Relaxed crystal structures

Ag2PdWS4 (P-42m), relaxed in HSE06:
{"group": "P-42m", "cell": {"a": 6.122, "c": 5.632}, "sites": [["W", "1a", 0, 0, 0], ["Pd", "1c", 0, 0, 0.5], ["Ag", "2e", 0.5, 0, 0], ["S", "4n", 0.2145, 0.2145, 0.2322]]}

Ag2BeSiS4 (I-42m), relaxed in HSE06:
{"group": "I-42m", "cell": {"a": 5.004, "c": 12.283}, "sites": [["Ag", "4d", 0, 0.5, 0.25], ["Be", "2a", 0, 0, 0], ["Si", "2b", 0, 0, 0.5], ["S", "8i", 0.2502, 0.2502, 0.099]]}

Ag2RhIrS4 (P-3m1), relaxed in HSE06:
{"group": "P-3m1", "cell": {"a": 3.563, "c": 14.184}, "sites": [["Rh", "1a", 0, 0, 0], ["Ir", "1b", 0, 0, 0.5], ["Ag", "2d", "1/3", "2/3", 0.25], ["S", "2d", "1/3", "2/3", 0.0823], ["S", "2d", "1/3", "2/3", 0.4181]]}

Ag2TaNbS4 (P-6m2), relaxed in HSE06:
{"group": "P-6m2", "cell": {"a": 3.333, "c": 15.739}, "sites": [["Nb", "1c", "1/3", "2/3", 0], ["Ta", "1f", "2/3", "1/3", 0.5], ["Ag", "2g", 0, 0, 0.2498], ["S", "2g", 0, 0, 0.0976], ["S", "2g", 0, 0, 0.4023]]}

Ag2PdPtS4 (C2/m), relaxed in HSE06:
{"group": "C2/m", "cell": {"a": 14.985, "b": 3.525, "c": 7.08, "beta": 117.74}, "sites": [["Pt", "2a", 0, 0, 0], ["Pd", "2d", 0, 0.5, 0.5], ["Ag", "4i", 0.2333, 0, 0.8188], ["S", "4i", 0.6113, 0, 0.1962], ["S", "4i", 0.0596, 0, 0.743]]}

Ag2PdPtS4 (P2/m), relaxed in HSE06:
{"group": "P2/m", "cell": {"a": 7.328, "b": 3.539, "c": 6.959, "beta": 117.17}, "sites": [["Pt", "1a", 0, 0, 0], ["Pd", "1e", 0.5, 0.5, 0], ["Ag", "1f", 0, 0.5, 0.5], ["Ag", "1h", 0.5, 0.5, 0.5], ["S", "2n", 0.1466, 0.5, 0.248], ["S", "2m", 0.7341, 0, 0.1136]]}

Ag2AuRhS4 (P2/m), relaxed in HSE06:
{"group": "P2/m", "cell": {"a": 7.108, "b": 3.559, "c": 6.999, "beta": 114.93}, "sites": [["Rh", "1a", 0, 0, 0], ["Au", "1e", 0.5, 0.5, 0], ["Ag", "1f", 0, 0.5, 0.5], ["Ag", "1h", 0.5, 0.5, 0.5], ["S", "2n", 0.1479, 0.5, 0.2429], ["S", "2m", 0.741, 0, 0.1252]]}

Ag2AuRhS4 (Pbam), relaxed in HSE06:
{"group": "Pbam", "cell": {"a": 7.105, "b": 12.608, "c": 3.547}, "sites": [["Rh", "2a", 0, 0, 0], ["Au", "2d", 0, 0.5, 0.5], ["Ag", "4h", 0.8148, 0.2589, 0.5], ["S", "4h", 0.0528, 0.1219, 0.5], ["S", "4g", 0.6895, 0.0641, 0]]}

Ag2AuRhS4 (Pbam), relaxed in r2SCAN:
{"group": "Pbam", "cell": {"a": 7.169, "b": 12.376, "c": 3.538}, "sites": [["Rh", "2a", 0, 0, 0], ["Au", "2d", 0, 0.5, 0.5], ["Ag", "4h", 0.8298, 0.2647, 0.5], ["S", "4h", 0.0597, 0.1242, 0.5], ["S", "4g", 0.6915, 0.0676, 0]]}

Ag2AuIrS4 (Pbam), relaxed in r2SCAN:
{"group": "Pbam", "cell": {"a": 7.177, "b": 12.343, "c": 3.561}, "sites": [["Ir", "2a", 0, 0, 0], ["Au", "2d", 0, 0.5, 0.5], ["Ag", "4h", 0.8303, 0.2656, 0.5], ["S", "4h", 0.059, 0.1237, 0.5], ["S", "4g", 0.6932, 0.0661, 0]]}

Ag2AuIrS4 (Pbam), relaxed in HSE06:
{"group": "Pbam", "cell": {"a": 7.114, "b": 12.576, "c": 3.568}, "sites": [["Ir", "2a", 0, 0, 0], ["Au", "2d", 0, 0.5, 0.5], ["Ag", "4h", 0.8156, 0.2595, 0.5], ["S", "4h", 0.0527, 0.1215, 0.5], ["S", "4g", 0.6907, 0.0627, 0]]}

AuIrS2 (R-3m), relaxed in HSE06:
{"group": "R-3m", "cell": {"a": 3.587, "c": 20.672}, "sites": [["Au", "3a", 0, 0, 0], ["Ir", "3b", 0, 0, 0.5], ["S", "6c", 0, 0, 0.1115]]}

Ag2AuCrS4 (Pbam), relaxed in r2SCAN:
{"group": "Pbam", "cell": {"a": 7.182, "b": 12.522, "c": 3.539}, "sites": [["Cr", "2a", 0, 0, 0], ["Au", "2d", 0, 0.5, 0.5], ["Ag", "4h", 0.8282, 0.2606, 0.5], ["S", "4h", 0.0638, 0.1249, 0.5], ["S", "4g", 0.6815, 0.0738, 0]]}

Ag2PdPtS4 (Pbam), relaxed in r2SCAN:
{"group": "Pbam", "cell": {"a": 7.308, "b": 12.071, "c": 3.506}, "sites": [["Pt", "2a", 0, 0, 0], ["Pd", "2d", 0, 0.5, 0.5], ["Ag", "4h", 0.8465, 0.2776, 0.5], ["S", "4h", 0.0601, 0.1272, 0.5], ["S", "4g", 0.6851, 0.0666, 0]]}

Ag2PdPtS4 (Cmmm), relaxed in r2SCAN:
{"group": "Cmmm", "cell": {"a": 13.242, "b": 14.099, "c": 3.504}, "sites": [["Pt", "4e", 0.25, 0.25, 0], ["Pd", "4j", 0, 0.3585, 0.5], ["Ag", "4j", 0, 0.1613, 0.5], ["Ag", "4h", 0.291, 0, 0.5], ["S", "8q", 0.1803, 0.1546, 0.5], ["S", "8p", 0.1175, 0.3662, 0]]}

Ag2PdPtS4 (Pbam), relaxed in HSE06:
{"group": "Pbam", "cell": {"a": 7.263, "b": 12.213, "c": 3.517}, "sites": [["Pt", "2a", 0, 0, 0], ["Pd", "2d", 0, 0.5, 0.5], ["Ag", "4h", 0.8341, 0.2714, 0.5], ["S", "4h", 0.0551, 0.1246, 0.5], ["S", "4g", 0.6848, 0.063, 0]]}
